Relaxed structures from a DFT study of Se on Si's site at the single Shockley stacking fault (4,2) on (0001) in SiC (P63mc)

They can include metastable forms and reference structures, such as a clean host or a free molecule. Learned potentials proposed many of the starting structures, and made any amorphous part.

A guest at one site (C144SeSi143), relaxed in r2SCAN:
288
Lattice="9.2357 -5.3322 0 0 10.6644 0 -1.5393 -0.8887 30.214" pbc="T T T"
Si 4.618 -2.666 -0.002
Si 7.696 -2.666 -0.002
Si 0 0 -0.002
Si 3.078 0 -0.002
Si 6.157 0 -0.002
Si 1.539 2.666 -0.002
Si 4.618 2.666 -0.002
Si 7.696 2.666 -0.002
Si 0 5.332 -0.002
Si 3.078 5.332 -0.002
Si 6.157 5.332 -0.002
Si 1.539 7.998 -0.002
C 4.618 -2.666 1.891
C 7.696 -2.666 1.891
C 0 0 1.891
C 3.078 0 1.892
C 6.157 0 1.891
C 1.539 2.666 1.892
C 4.618 2.666 1.892
C 7.696 2.666 1.891
C 0 5.332 1.891
C 3.078 5.332 1.891
C 6.157 5.332 1.891
C 1.539 7.998 1.891
Si 6.157 -3.555 2.513
Si 1.539 -0.889 2.515
Si 4.618 -0.889 2.515
Si 7.696 -0.889 2.514
Si 0 1.777 2.515
Si 3.078 1.777 2.515
Si 6.157 1.777 2.515
Si 1.539 4.443 2.515
Si 4.618 4.443 2.515
Si 7.696 4.443 2.514
Si 0 7.109 2.513
Si 3.078 7.109 2.514
C 6.157 -3.555 4.4
C 1.539 -0.889 4.403
C 4.618 -0.889 4.403
C 7.695 -0.889 4.401
C 0 1.777 4.403
C 3.078 1.777 4.404
C 6.157 1.777 4.403
C 1.539 4.443 4.403
C 4.618 4.443 4.403
C 7.697 4.444 4.401
C 0 7.109 4.4
C 3.078 7.108 4.401
Si 7.695 -4.443 5.026
Si 3.078 -1.779 5.026
Si 6.157 -1.779 5.026
Si 1.539 0.888 5.029
Si 4.618 0.888 5.029
Si 7.697 0.889 5.026
Si -0.002 3.555 5.026
Si 3.078 3.555 5.029
Si 6.158 3.555 5.026
Si 1.538 6.221 5.026
Si 4.619 6.221 5.026
Si 0 8.885 5.026
C 7.694 -4.443 6.914
C 3.078 -1.781 6.913
C 6.158 -1.78 6.914
C 1.538 0.888 6.918
C 4.619 0.888 6.918
C 7.699 0.889 6.914
C -0.003 3.556 6.913
C 3.078 3.556 6.918
C 6.16 3.556 6.913
C 1.537 6.223 6.914
C 4.62 6.223 6.914
C -0.001 8.884 6.914
Si 4.618 -2.666 7.547
Si 7.697 -2.667 7.547
Si -0.007 -0.004 7.541
Si 3.078 -0.007 7.543
Si 6.164 -0.004 7.541
Si 1.534 2.669 7.543
Si 4.623 2.669 7.543
Si 7.696 2.665 7.547
Si 0.001 5.332 7.547
Si 3.078 5.34 7.541
Si 6.156 5.332 7.547
Si 1.539 7.999 7.547
C 4.619 -2.665 9.444
C 7.697 -2.668 9.444
C -0.012 -0.007 9.427
C 3.078 -0.015 9.436
C 6.169 -0.007 9.427
C 1.527 2.673 9.436
C 4.63 2.673 9.436
C 7.696 2.664 9.444
C 0.002 5.332 9.444
C 3.078 5.346 9.427
C 6.155 5.332 9.444
C 1.538 7.999 9.444
Si 1.533 0.885 10.03
Si 4.624 0.885 10.03
Si 3.078 3.562 10.03
Si 7.695 -4.445 10.067
Si 3.079 -1.782 10.069
Si 6.159 -1.779 10.067
Si 7.698 0.888 10.067
Si -0.004 3.557 10.069
Si 6.161 3.557 10.069
Si 1.539 6.223 10.067
Si 4.618 6.223 10.067
Si -0.002 8.886 10.067
C 1.397 0.806 11.932
C 4.761 0.806 11.932
C 3.078 3.719 11.932
C 7.684 -4.448 11.958
C 3.078 -1.773 11.966
C 6.167 -1.786 11.958
C 7.708 0.884 11.958
C 0.004 3.552 11.966
C 6.153 3.552 11.966
C 1.537 6.233 11.958
C 4.62 6.233 11.958
C -0.009 8.878 11.958
Se 3.079 1.777 12.078
Si 6.157 -3.555 12.592
Si 1.524 -0.931 12.62
Si 4.633 -0.931 12.62
Si 7.695 -0.888 12.597
Si -0.044 1.785 12.62
Si 6.201 1.785 12.62
Si 7.698 4.444 12.597
Si 1.51 4.477 12.62
Si 4.647 4.477 12.62
Si 0 7.11 12.592
Si 3.078 7.108 12.597
C 6.157 -3.555 14.482
C 1.54 -0.892 14.49
C 4.616 -0.892 14.49
C 7.695 -0.888 14.483
C -0.002 1.78 14.49
C 6.159 1.78 14.49
C 1.536 4.444 14.49
C 4.621 4.444 14.49
C 7.698 4.444 14.483
C 0 7.109 14.482
C 3.078 7.107 14.483
C 3.078 1.777 14.561
Si 4.616 -2.669 15.118
Si 7.695 -2.664 15.118
Si 0.003 0.001 15.112
Si 3.078 0.018 15.112
Si 6.154 0.001 15.112
Si 1.555 2.656 15.112
Si 4.602 2.657 15.112
Si 7.697 2.669 15.118
Si -0.003 5.331 15.118
Si 3.078 5.329 15.112
Si 6.16 5.331 15.118
Si 1.541 7.996 15.118
C 4.617 -2.669 17.002
C 7.694 -2.665 17.002
C 0.001 0.001 16.999
C 3.078 -0.01 17.008
C 6.156 0.001 16.999
C 1.531 2.671 17.008
C 4.626 2.671 17.008
C 7.699 2.668 17.002
C -0.003 5.333 17.002
C 3.078 5.33 16.999
C 6.16 5.333 17.002
C 1.54 7.995 17.002
Si 7.698 -4.443 17.632
Si 3.078 -1.779 17.635
Si 6.155 -1.777 17.632
Si 1.543 0.89 17.631
Si 4.614 0.89 17.631
Si 7.695 0.89 17.632
Si -0.001 3.555 17.635
Si 3.078 3.551 17.631
Si 6.158 3.555 17.635
Si 1.539 6.219 17.632
Si 4.618 6.219 17.632
Si 0.002 8.888 17.632
C 7.697 -4.443 19.525
C 3.078 -1.781 19.528
C 6.156 -1.777 19.525
C 1.539 0.888 19.525
C 4.618 0.888 19.525
C 7.695 0.889 19.525
C -0.003 3.556 19.528
C 3.078 3.555 19.525
C 6.16 3.556 19.528
C 1.539 6.219 19.525
C 4.618 6.219 19.525
C 0.001 8.887 19.525
Si 4.617 -2.668 20.149
Si 7.695 -2.665 20.149
Si 0.001 0 20.148
Si 3.078 -0.001 20.147
Si 6.156 0 20.148
Si 1.538 2.666 20.147
Si 4.618 2.666 20.147
Si 7.697 2.667 20.149
Si -0.001 5.332 20.149
Si 3.078 5.331 20.148
Si 6.158 5.332 20.149
Si 1.54 7.997 20.149
C 4.618 -2.667 22.036
C 7.696 -2.666 22.036
C 0 0 22.035
C 3.078 -0.001 22.035
C 6.157 0 22.035
C 1.539 2.666 22.035
C 4.618 2.666 22.035
C 7.697 2.666 22.036
C 0 5.333 22.036
C 3.078 5.332 22.035
C 6.157 5.333 22.036
C 1.539 7.998 22.036
Si 6.157 -3.555 22.667
Si 1.539 -0.889 22.665
Si 4.618 -0.889 22.665
Si 7.696 -0.889 22.666
Si 0 1.777 22.665
Si 3.078 1.777 22.665
Si 6.157 1.777 22.665
Si 1.539 4.443 22.665
Si 4.618 4.443 22.665
Si 7.696 4.443 22.666
Si 0 7.109 22.667
Si 3.078 7.109 22.666
C 6.157 -3.555 24.559
C 1.539 -0.889 24.559
C 4.618 -0.889 24.559
C 7.696 -0.889 24.559
C 0 1.777 24.559
C 3.078 1.777 24.558
C 6.157 1.777 24.559
C 1.539 4.443 24.559
C 4.618 4.443 24.559
C 7.696 4.443 24.559
C 0 7.109 24.559
C 3.078 7.109 24.559
Si 4.618 -2.666 25.182
Si 7.696 -2.666 25.182
Si 0 0 25.182
Si 3.078 0 25.182
Si 6.157 0 25.182
Si 1.539 2.666 25.182
Si 4.618 2.666 25.182
Si 7.696 2.666 25.182
Si 0 5.332 25.182
Si 3.078 5.332 25.182
Si 6.157 5.332 25.182
Si 1.539 7.998 25.182
C 4.618 -2.666 27.07
C 7.696 -2.666 27.07
C 0 0 27.07
C 3.078 0 27.069
C 6.157 0 27.07
C 1.539 2.666 27.069
C 4.618 2.666 27.069
C 7.696 2.666 27.07
C 0 5.332 27.07
C 3.078 5.332 27.07
C 6.157 5.332 27.07
C 1.539 7.998 27.07
Si 7.696 -4.444 27.695
Si 3.078 -1.778 27.695
Si 6.157 -1.778 27.695
Si 1.539 0.888 27.695
Si 4.618 0.888 27.695
Si 7.696 0.888 27.695
Si 0 3.554 27.695
Si 3.078 3.554 27.695
Si 6.157 3.555 27.695
Si 1.539 6.221 27.695
Si 4.618 6.221 27.695
Si 0 8.887 27.695
C 7.696 -4.444 29.582
C 3.078 -1.778 29.582
C 6.157 -1.778 29.582
C 1.539 0.888 29.582
C 4.618 0.888 29.582
C 7.696 0.888 29.582
C 0 3.554 29.582
C 3.078 3.554 29.582
C 6.157 3.555 29.582
C 1.539 6.221 29.582
C 4.618 6.221 29.582
C 0 8.887 29.582

A guest at one site (C144SeSi143), relaxed in r2SCAN:
288
Lattice="9.2357 -5.3322 0 0 10.6644 0 -1.5393 -0.8887 30.214" pbc="T T T"
Si 7.695 -2.667 -0.002
Si 3.077 -0.001 -0.001
Si 6.156 -0.001 -0.001
Si 9.235 -0.001 -0.002
Si 1.538 2.665 -0.001
Si 4.617 2.665 -0.001
Si 7.695 2.665 -0.001
Si 3.077 5.331 -0.001
Si 6.156 5.331 -0.001
Si 9.234 5.331 -0.001
Si 1.538 7.997 -0.002
Si 4.617 7.998 -0.002
C 4.616 -2.667 1.891
C 7.695 -2.667 1.891
C -0.001 -0.001 1.891
C 3.077 -0.001 1.891
C 6.156 -0.001 1.891
C 1.538 2.665 1.891
C 4.617 2.665 1.891
C 7.695 2.665 1.891
C -0.001 5.331 1.891
C 3.077 5.331 1.891
C 6.156 5.331 1.891
C 1.538 7.997 1.891
Si 6.156 -3.556 2.515
Si 1.538 -0.89 2.515
Si 4.617 -0.89 2.516
Si 7.695 -0.89 2.515
Si -0.002 1.777 2.515
Si 3.077 1.776 2.516
Si 6.156 1.777 2.516
Si 1.538 4.443 2.516
Si 4.617 4.443 2.516
Si 7.695 4.442 2.516
Si -0.001 7.109 2.515
Si 3.077 7.109 2.515
C 6.156 -3.556 4.401
C 1.538 -0.89 4.402
C 4.616 -0.89 4.403
C 7.695 -0.89 4.402
C -0.002 1.777 4.402
C 3.077 1.776 4.403
C 6.156 1.776 4.403
C 1.538 4.443 4.403
C 4.617 4.443 4.403
C 7.695 4.442 4.403
C -0.001 7.109 4.401
C 3.077 7.109 4.402
Si 7.695 -4.444 5.029
Si 3.077 -1.779 5.029
Si 6.156 -1.779 5.028
Si 1.537 0.887 5.027
Si 4.616 0.887 5.029
Si 7.696 0.888 5.027
Si -0.002 3.554 5.029
Si 3.077 3.554 5.029
Si 6.156 3.554 5.03
Si 1.537 6.221 5.028
Si 4.617 6.221 5.027
Si -0.001 8.885 5.029
C 7.694 -4.444 6.915
C 3.076 -1.779 6.916
C 6.157 -1.78 6.915
C 1.535 0.886 6.912
C 4.617 0.886 6.918
C 7.698 0.888 6.914
C -0.002 3.553 6.916
C 3.076 3.555 6.918
C 6.156 3.554 6.918
C 1.537 6.221 6.915
C 4.618 6.222 6.914
C -0.002 8.885 6.915
Si 4.617 -2.666 7.549
Si 7.695 -2.669 7.55
Si -0.004 -0.003 7.548
Si 3.071 -0.002 7.545
Si 6.162 -0.003 7.541
Si 1.534 2.661 7.545
Si 4.617 2.665 7.544
Si 7.696 2.664 7.549
Si 0 5.331 7.549
Si 3.078 5.338 7.541
Si 6.156 5.333 7.549
Si 1.537 7.998 7.55
C 4.618 -2.664 9.443
C 7.696 -2.669 9.443
C -0.005 -0.003 9.434
C 3.07 -0.003 9.437
C 6.168 -0.005 9.433
C 1.533 2.66 9.437
C 4.614 2.664 9.445
C 7.696 2.663 9.442
C 0.002 5.331 9.443
C 3.08 5.344 9.433
C 6.154 5.333 9.442
C 1.537 7.999 9.443
Si 4.617 0.87 10.017
Si 3.062 3.563 10.017
Si 7.697 -4.447 10.072
Si 3.077 -1.777 10.07
Si 6.159 -1.78 10.068
Si 1.533 0.885 10.089
Si 7.702 0.889 10.071
Si -0.001 3.553 10.07
Si 6.162 3.557 10.066
Si 1.538 6.224 10.068
Si 4.621 6.225 10.071
Si -0.002 8.889 10.072
C 4.734 0.792 11.89
C 1.482 0.856 11.938
C 6.167 3.56 11.948
C 3.053 3.703 11.89
C 7.689 -4.442 11.96
C 3.072 -1.782 11.958
C 6.167 -1.783 11.959
C 7.715 0.886 11.961
C -0.007 3.551 11.958
C 1.539 6.232 11.959
C 4.625 6.238 11.961
C -0.002 8.88 11.96
Si 6.165 -3.554 12.588
Si 1.536 -0.873 12.581
Si 4.616 -0.942 12.587
Si 7.696 -0.89 12.589
Si 0.012 1.766 12.581
Si 6.192 1.792 12.598
Si 7.705 4.448 12.582
Si 1.493 4.468 12.587
Si 4.648 4.466 12.598
Si 0.005 7.116 12.588
Si 3.078 7.11 12.589
Se 3.487 2.013 12.758
C 6.154 -3.553 14.479
C 1.532 -0.897 14.477
C 4.612 -0.889 14.476
C 7.693 -0.892 14.478
C -0.011 1.775 14.477
C 6.167 1.768 14.487
C 1.536 4.438 14.476
C 7.693 4.441 14.477
C 4.614 4.457 14.487
C 0 7.106 14.479
C 3.075 7.108 14.478
C 3.049 1.76 14.645
Si 4.615 -2.674 15.107
Si 7.69 -2.667 15.103
Si -0.002 -0.001 15.104
Si 3.059 -0.047 15.132
Si 6.159 -0.003 15.11
Si 1.489 2.672 15.132
Si 4.646 2.682 15.119
Si 7.701 2.664 15.111
Si -0.008 5.333 15.107
Si 3.077 5.336 15.11
Si 6.158 5.337 15.111
Si 1.535 7.993 15.103
C 4.617 -2.669 16.995
C 7.695 -2.666 16.995
C 0 0 16.995
C 3.08 -0.007 17.01
C 6.155 -0.002 16.997
C 1.534 2.671 17.01
C 4.628 2.672 17.01
C 7.698 2.668 16.998
C -0.002 5.332 16.995
C 3.076 5.331 16.997
C 6.159 5.333 16.998
C 1.539 7.997 16.995
Si 7.697 -4.443 17.628
Si 3.079 -1.785 17.635
Si 6.155 -1.779 17.628
Si 1.537 0.887 17.63
Si 4.621 0.89 17.631
Si 7.695 0.89 17.627
Si -0.006 3.558 17.635
Si 3.081 3.556 17.631
Si 6.163 3.558 17.637
Si 1.537 6.22 17.628
Si 4.618 6.219 17.627
Si 0.001 8.887 17.628
C 7.697 -4.443 19.522
C 3.078 -1.781 19.526
C 6.156 -1.779 19.522
C 1.539 0.888 19.523
C 4.617 0.888 19.524
C 7.695 0.889 19.521
C -0.003 3.556 19.526
C 3.078 3.554 19.524
C 6.16 3.556 19.527
C 1.538 6.22 19.522
C 4.617 6.22 19.521
C 0.001 8.887 19.522
Si 4.618 -2.668 20.147
Si 7.694 -2.667 20.148
Si 0 0 20.147
Si 3.078 -0.001 20.147
Si 6.156 -0.001 20.146
Si 1.538 2.666 20.147
Si 4.618 2.666 20.147
Si 7.697 2.666 20.148
Si -0.002 5.333 20.147
Si 3.078 5.332 20.146
Si 6.158 5.333 20.148
Si 1.538 7.997 20.148
C 4.617 -2.667 22.034
C 7.695 -2.667 22.034
C -0.001 -0.001 22.033
C 3.078 -0.001 22.033
C 6.157 -0.001 22.033
C 1.538 2.665 22.033
C 4.617 2.666 22.034
C 7.696 2.665 22.034
C -0.001 5.332 22.034
C 3.078 5.332 22.033
C 6.157 5.332 22.034
C 1.538 7.997 22.034
Si 6.156 -3.555 22.666
Si 1.538 -0.889 22.665
Si 4.617 -0.889 22.664
Si 7.696 -0.889 22.665
Si -0.001 1.777 22.665
Si 3.078 1.777 22.664
Si 6.157 1.777 22.665
Si 1.539 4.443 22.664
Si 4.617 4.443 22.665
Si 7.696 4.443 22.665
Si -0.001 7.109 22.666
Si 3.078 7.109 22.665
C 6.156 -3.555 24.558
C 1.538 -0.889 24.557
C 4.617 -0.889 24.557
C 7.696 -0.889 24.557
C -0.001 1.777 24.557
C 3.078 1.777 24.557
C 6.156 1.777 24.557
C 1.538 4.443 24.557
C 4.617 4.443 24.557
C 7.696 4.443 24.557
C -0.001 7.109 24.558
C 3.078 7.109 24.557
Si 4.617 -2.667 25.182
Si 7.696 -2.667 25.182
Si -0.001 -0.001 25.182
Si 3.078 -0.001 25.181
Si 6.156 -0.001 25.182
Si 1.538 2.665 25.181
Si 4.617 2.665 25.181
Si 7.695 2.665 25.182
Si -0.001 5.331 25.182
Si 3.078 5.331 25.182
Si 6.156 5.331 25.182
Si 1.538 7.998 25.182
C 4.617 -2.667 27.069
C 7.695 -2.667 27.069
C -0.001 -0.001 27.069
C 3.078 -0.001 27.069
C 6.156 -0.001 27.069
C 1.538 2.665 27.069
C 4.617 2.665 27.069
C 7.695 2.665 27.069
C -0.001 5.331 27.069
C 3.078 5.331 27.069
C 6.156 5.331 27.069
C 1.538 7.998 27.069
Si 7.695 -4.444 27.695
Si 3.078 -1.778 27.695
Si 6.156 -1.778 27.695
Si 1.538 0.888 27.695
Si 4.617 0.888 27.695
Si 7.695 0.888 27.695
Si -0.001 3.554 27.695
Si 3.078 3.554 27.695
Si 6.156 3.554 27.695
Si 1.538 6.22 27.695
Si 4.617 6.22 27.695
Si -0.001 8.886 27.695
C 7.695 -4.444 29.582
C 3.077 -1.778 29.582
C 6.156 -1.778 29.582
C 1.538 0.888 29.582
C 4.617 0.888 29.582
C 7.695 0.888 29.582
C -0.001 3.554 29.582
C 3.077 3.554 29.582
C 6.156 3.554 29.582
C 1.538 6.22 29.582
C 4.617 6.22 29.582
C -0.001 8.886 29.582

A guest at one site (C144SeSi143), relaxed in r2SCAN:
288
Lattice="9.2357 -5.3322 0 0 10.6644 0 -1.5393 -0.8887 30.214" pbc="T T T"
Si 7.691 -2.67 -0.002
Si 3.073 -0.003 -0.001
Si 6.151 -0.004 -0.001
Si 9.23 -0.004 -0.002
Si 1.534 2.663 -0.001
Si 4.612 2.663 -0.001
Si 7.691 2.662 -0.002
Si 3.073 5.329 -0.001
Si 6.151 5.329 -0.002
Si 9.23 5.329 -0.002
Si 1.534 7.995 -0.002
Si 4.612 7.995 -0.002
C 4.608 -2.671 1.89
C 7.687 -2.672 1.891
C -0.009 -0.005 1.891
C 3.07 -0.005 1.892
C 6.148 -0.006 1.892
C 1.531 2.661 1.892
C 4.609 2.661 1.892
C 7.687 2.66 1.891
C -0.009 5.325 1.89
C 3.069 5.327 1.892
C 6.148 5.327 1.891
C 1.53 7.993 1.891
Si 6.146 -3.56 2.514
Si 1.53 -0.894 2.515
Si 4.608 -0.894 2.517
Si 7.687 -0.895 2.516
Si -0.009 1.772 2.515
Si 3.069 1.772 2.517
Si 6.148 1.771 2.516
Si 1.53 4.438 2.517
Si 4.608 4.438 2.516
Si 7.686 4.438 2.514
Si -0.01 7.102 2.514
Si 3.069 7.105 2.516
C 6.141 -3.561 4.399
C 1.527 -0.897 4.402
C 4.605 -0.896 4.405
C 7.684 -0.898 4.404
C -0.013 1.77 4.402
C 3.066 1.77 4.405
C 6.145 1.769 4.404
C 1.527 4.436 4.405
C 4.605 4.436 4.404
C 7.683 4.436 4.401
C -0.013 7.099 4.399
C 3.065 7.103 4.404
Si 7.679 -4.449 5.023
Si 3.065 -1.784 5.031
Si 6.144 -1.786 5.03
Si 1.525 0.88 5.03
Si 4.605 0.881 5.032
Si 7.684 0.879 5.029
Si -0.012 3.546 5.031
Si 3.066 3.547 5.032
Si 6.145 3.547 5.029
Si 1.526 6.213 5.03
Si 4.604 6.215 5.029
Si -0.013 8.875 5.023
C 7.672 -4.449 6.904
C 3.063 -1.784 6.92
C 6.142 -1.787 6.918
C 1.518 0.876 6.917
C 4.602 0.88 6.922
C 7.682 0.877 6.916
C -0.014 3.545 6.92
C 3.063 3.545 6.922
C 6.142 3.546 6.917
C 1.524 6.213 6.918
C 4.6 6.214 6.916
C -0.017 8.868 6.904
Si 7.682 -2.677 7.549
Si -0.034 -0.02 7.525
Si 6.144 -0.011 7.547
Si 4.605 2.658 7.547
Si 7.681 2.654 7.547
Si 3.063 5.326 7.547
Si 6.139 5.325 7.547
Si 1.523 7.991 7.549
Si 4.602 -2.673 7.551
Si 3.059 -0.008 7.553
Si 1.523 2.652 7.553
Si -0.014 5.322 7.551
C 4.603 -2.671 9.444
C 7.684 -2.677 9.444
C -0.055 -0.032 9.39
C 6.147 -0.012 9.444
C 7.677 2.648 9.44
C 4.608 2.66 9.447
C -0.011 5.321 9.444
C 3.063 5.329 9.444
C 6.132 5.324 9.44
C 1.524 7.992 9.444
C 3.057 -0.002 9.453
C 1.527 2.648 9.453
Si 4.61 0.881 10.04
Si 3.068 3.552 10.04
Si 7.671 -4.459 10.067
Si 3.064 -1.781 10.073
Si 6.146 -1.789 10.069
Si 1.465 0.846 10.051
Si 7.689 0.877 10.073
Si -0.01 3.543 10.073
Si 6.153 3.552 10.071
Si 1.524 6.217 10.069
Si 4.604 6.22 10.073
Si -0.026 8.873 10.067
C 1.217 0.703 11.835
C 4.754 0.87 11.947
C 3.13 3.682 11.947
C 7.628 -4.442 11.956
C 3.067 -1.769 11.961
C 6.154 -1.775 11.957
C 7.712 0.866 11.962
C 0.002 3.54 11.961
C 6.166 3.56 11.96
C 1.54 6.217 11.957
C 4.606 6.245 11.962
C -0.033 8.827 11.956
Si 6.134 -3.545 12.587
Si 1.482 -0.92 12.565
Si 4.62 -0.915 12.596
Si 7.697 -0.899 12.589
Si -0.055 1.743 12.565
Se 3.162 1.825 12.621
Si 6.222 1.797 12.605
Si 7.702 4.447 12.579
Si 1.517 4.458 12.596
Si 4.668 4.489 12.605
Si -0.003 7.085 12.587
Si 3.07 7.115 12.589
C 6.165 -3.543 14.479
C 1.547 -0.88 14.469
C 4.628 -0.88 14.478
C 7.706 -0.886 14.478
C 0.011 1.78 14.469
C 6.188 1.787 14.489
C 1.551 4.448 14.478
C 4.642 4.465 14.489
C 7.71 4.451 14.476
C 0.014 7.11 14.479
C 3.086 7.116 14.478
C 3.144 1.815 14.607
Si 4.626 -2.664 15.107
Si 7.708 -2.661 15.102
Si 0.013 0.007 15.101
Si 3.088 -0.02 15.119
Si 6.175 0.008 15.107
Si 1.526 2.684 15.119
Si 4.684 2.704 15.141
Si 7.723 2.676 15.112
Si 0.006 5.338 15.107
Si 3.095 5.343 15.107
Si 6.179 5.35 15.112
Si 1.549 8.006 15.102
C 4.628 -2.659 16.995
C 7.708 -2.659 16.993
C 0.012 0.007 16.993
C 3.09 0.008 16.998
C 6.169 0.007 16.994
C 1.552 2.672 16.998
C 4.648 2.683 17.017
C 7.714 2.675 17
C 0.012 5.337 16.995
C 3.09 5.338 16.994
C 6.174 5.342 17
C 1.552 8.005 16.993
Si 7.711 -4.435 17.628
Si 3.089 -1.774 17.629
Si 6.169 -1.771 17.625
Si 1.547 0.893 17.627
Si 4.634 0.898 17.629
Si 7.709 0.897 17.626
Si 0.008 3.562 17.629
Si 3.095 3.564 17.629
Si 6.183 3.569 17.642
Si 1.55 6.228 17.625
Si 4.631 6.227 17.626
Si 0.014 8.895 17.628
C 7.707 -4.437 19.522
C 3.088 -1.772 19.521
C 6.167 -1.772 19.519
C 1.549 0.894 19.52
C 4.628 0.894 19.521
C 7.706 0.894 19.52
C 0.01 3.56 19.521
C 3.089 3.56 19.521
C 6.172 3.563 19.53
C 1.549 6.226 19.519
C 4.628 6.226 19.52
C 0.012 8.893 19.522
Si 4.627 -2.661 20.145
Si 7.705 -2.661 20.145
Si 0.01 0.005 20.146
Si 3.088 0.005 20.145
Si 6.167 0.005 20.145
Si 1.549 2.671 20.145
Si 4.629 2.672 20.146
Si 7.709 2.672 20.148
Si 0.009 5.338 20.145
Si 3.088 5.338 20.145
Si 6.168 5.34 20.148
Si 1.549 8.003 20.145
C 4.624 -2.663 22.031
C 7.703 -2.662 22.032
C 0.006 0.004 22.032
C 3.085 0.003 22.031
C 6.164 0.003 22.031
C 1.546 2.669 22.031
C 4.624 2.67 22.032
C 7.704 2.669 22.034
C 0.006 5.336 22.031
C 3.085 5.336 22.031
C 6.164 5.337 22.034
C 1.546 8.001 22.032
Si 6.163 -3.551 22.664
Si 1.545 -0.886 22.663
Si 4.624 -0.886 22.663
Si 7.702 -0.885 22.663
Si 0.006 1.781 22.663
Si 3.084 1.781 22.663
Si 6.163 1.78 22.664
Si 1.545 4.447 22.663
Si 4.624 4.447 22.664
Si 7.702 4.447 22.664
Si 0.006 7.112 22.664
Si 3.085 7.113 22.663
C 6.16 -3.553 24.557
C 1.542 -0.888 24.556
C 4.62 -0.887 24.556
C 7.699 -0.887 24.556
C 0.002 1.779 24.556
C 3.081 1.779 24.556
C 6.16 1.779 24.556
C 1.542 4.445 24.556
C 4.62 4.445 24.556
C 7.699 4.445 24.557
C 0.003 7.111 24.557
C 3.081 7.111 24.556
Si 4.62 -2.665 25.181
Si 7.698 -2.665 25.181
Si 0.002 0.001 25.181
Si 3.08 0.001 25.181
Si 6.159 0.001 25.181
Si 1.541 2.667 25.181
Si 4.62 2.667 25.181
Si 7.698 2.667 25.181
Si 0.002 5.333 25.181
Si 3.08 5.333 25.181
Si 6.159 5.333 25.181
Si 1.541 7.999 25.181
C 4.616 -2.667 27.068
C 7.695 -2.667 27.068
C -0.001 -0.001 27.068
C 3.077 -0.001 27.068
C 6.156 -0.001 27.068
C 1.538 2.665 27.068
C 4.616 2.665 27.068
C 7.695 2.665 27.068
C -0.001 5.331 27.068
C 3.077 5.331 27.068
C 6.156 5.331 27.068
C 1.538 7.997 27.068
Si 7.695 -4.445 27.694
Si 3.077 -1.779 27.694
Si 6.155 -1.779 27.694
Si 1.537 0.887 27.694
Si 4.616 0.887 27.694
Si 7.694 0.887 27.694
Si -0.002 3.553 27.694
Si 3.077 3.553 27.694
Si 6.155 3.553 27.694
Si 1.537 6.219 27.694
Si 4.616 6.22 27.694
Si -0.002 8.886 27.694
C 7.691 -4.447 29.581
C 3.074 -1.78 29.581
C 6.152 -1.781 29.581
C 1.534 0.886 29.581
C 4.613 0.885 29.581
C 7.691 0.885 29.581
C -0.005 3.552 29.581
C 3.073 3.552 29.581
C 6.152 3.552 29.581
C 1.534 6.218 29.581
C 4.613 6.218 29.581
C -0.005 8.884 29.581
